Computed properties of Mg3HgTeSe3 (R3m)

Mg3HgTeSe3 was built from Mg3HgTe4 (P-43m; itself a constructed crystal) by replacing 75% of the Te by Se in an ordered pattern.

The geometry is from HSE06 (VASP, 450 eV cutoff) under symmetry constraints. Values from r2SCAN (VASP) and the machine-learned potential PET-OMat-S follow a separate relaxation.

Computing times, on virtual CPUs of a shared Intel Xeon server
Method | k-points | One run
HSE06 (VASP) | 2×2×2 | not given
r2SCAN (VASP) | 4×4×4 | not given
MS2 (GPAW) | 4×4×4 | 3.4 min on 2 CPUs
mBEEF (VASP) | 4×4×4 | not given
PET-OMat-S | n/a | under 1 s on 1 CPU
One run is the wall time to compute the 8-atom cell from scratch, at fixed geometry with those k-points, plus any analysis of its bands, orbitals and charges, which differs between methods. Semilocal runs correct the energies, forces and stresses of HSE06 (VASP) for a coarse k-mesh, and a single run's time leaves them out.

Spin-orbit coupling is left out of the properties listed below, though the crystal holds Hg and Te. The HSE06 k-mesh is coarse, which can put its gap about 0.1 eV off.

The crystal is trigonal (R3m). Its primitive cell in JSON:
{"lattice_angstrom": [[6.121, 0.0085, -0.0085], [0.0085, 6.121, 0.0085], [-0.0085, 0.0085, 6.121]], "species": ["Mg", "Mg", "Mg", "Se", "Se", "Se", "Te", "Hg"], "fractional": [[0.0161, 0.5104, 0.4896], [0.4896, 0.9839, 0.4896], [0.4896, 0.5104, 0.0161], [0.2577, 0.2531, 0.2577], [0.2577, 0.7423, 0.7469], [0.7469, 0.7423, 0.2577], [0.7408, 0.2592, 0.7408], [0.0016, 0.9984, 0.0016]]}

At 0 K, PBEsol in the program VASP finds no imaginary vibration at the zone centre. Its HSE06 energy of mixing from Mg3HgTe4 and Mg3HgSe4 in the P-43m structure is +13 meV/atom.

Property | HSE06 | r2SCAN | PET-OMat-S
Band gap (eV) | 1.98 | 1.52 | n/a
Formation energy (eV/atom) | −1.050 | −1.062 | −0.898
Volume per atom (Å³) | 28.67 | 28.67 | 29.54
Bulk modulus (GPa) | 46 | 46 | 41

In HSE06 the gap is direct; the valence edge is mainly Te p and Se p; the conduction edge is mainly Hg s and Se s. All-electron LDA (VWN) in the program FLEUR disagrees on the band gap, giving 0.96 eV.